Relaxed point defects in CuHf6N4 (P-3m1)

Each is one defect in a periodic cell, named by the atoms that it adds and removes. Nearby atoms may have rearranged, and its site needn't be the most stable one. Unless it was free, the lattice is the bulk crystal's, which may come from another functional.

One N vacancy (Cu9Hf54N35), relaxed in r2SCAN:
98
Lattice="-9.5706 0 0 4.7853 -8.2884 0 0 0 17.1492" pbc="T T T"
Cu -4.785 -8.029 0.033
Cu -6.155 -5.656 0.033
Cu -3.415 -5.656 0.033
Hf 0 -3.684 1.876
Hf -1.626 -6.461 1.99
Hf 1.626 -6.461 1.99
Hf -6.353 -3.704 1.99
Hf -3.218 -3.704 1.99
Hf -7.979 -0.887 1.99
Hf -1.592 -0.887 1.99
Hf -4.785 -0.921 2.084
Hf -4.785 -6.447 2.172
N 0 -7.358 3.346
N -1.584 -4.598 3.287
N 1.584 -4.598 3.287
N 0 -1.854 3.287
N -6.389 -1.847 3.346
N -3.182 -1.847 3.346
N -3.16 -7.385 3.353
N 3.16 -7.385 3.353
N -4.785 -4.57 3.353
Hf -3.151 -5.503 4.621
Hf 0 -5.522 4.621
Hf 3.151 -5.503 4.621
Hf -1.592 -2.765 4.621
Hf 1.592 -2.765 4.621
Hf 0 -0.045 4.621
Hf -1.611 -8.279 4.672
Hf 1.611 -8.279 4.672
Hf -4.785 -2.781 4.672
N -1.564 -6.446 5.891
N 1.564 -6.446 5.891
N -6.396 -3.657 5.891
N -3.175 -3.657 5.891
N 0 -3.684 5.879
N -7.96 -0.948 5.891
N -4.785 -0.921 5.896
N -1.61 -0.948 5.891
Hf -3.194 -7.365 7.299
Hf 0 -7.36 7.282
Hf 3.194 -7.365 7.299
Hf -4.785 -4.609 7.299
Hf -1.612 -4.614 7.266
Hf 1.612 -4.614 7.266
Hf -6.387 -1.846 7.282
Hf -3.184 -1.846 7.282
Hf 0 -1.823 7.266
Hf -4.785 -6.447 9.847
Hf -1.593 -6.443 9.87
Hf 1.593 -6.443 9.87
Hf -6.384 -3.684 9.87
Hf -3.186 -3.684 9.87
Hf 0 -3.684 9.867
Hf -7.978 -0.924 9.87
Hf -4.785 -0.921 9.857
Hf -1.593 -0.924 9.87
N -3.204 -7.36 11.264
N 0 -7.353 11.26
N 3.204 -7.36 11.264
N -4.785 -4.621 11.264
N -1.595 -4.605 11.274
N 1.595 -4.605 11.274
N -6.393 -1.849 11.26
N -3.178 -1.849 11.26
N 0 -1.842 11.274
Hf -1.599 -8.286 12.477
Hf 1.599 -8.286 12.477
Hf -3.185 -5.523 12.521
Hf 0 -5.511 12.53
Hf 3.185 -5.523 12.521
Hf -4.785 -2.768 12.477
Hf -1.582 -2.77 12.53
Hf 1.582 -2.77 12.53
Hf 0 -0.006 12.521
N -4.785 -0.921 13.747
N -4.785 -6.447 13.833
N -1.602 -6.433 13.816
N 1.602 -6.433 13.816
N -6.389 -3.696 13.816
N -3.182 -3.696 13.816
N -7.991 -0.922 13.816
N -1.58 -0.922 13.816
N 0 -3.684 13.883
Hf 0 -7.388 15.069
Hf -6.363 -1.832 15.069
Hf -3.208 -1.832 15.069
Hf -3.169 -7.38 15.172
Hf 3.169 -7.38 15.172
Hf -4.785 -4.58 15.172
Hf -1.601 -4.608 15.258
Hf 1.601 -4.608 15.258
Hf 0 -1.835 15.258
Cu 0 -5.837 17.146
Cu -7.706 -2.607 17.146
Cu -1.865 -2.607 17.146
Cu -4.785 -2.533 17.136
Cu -6.182 -0.115 17.136
Cu -3.389 -0.115 17.136
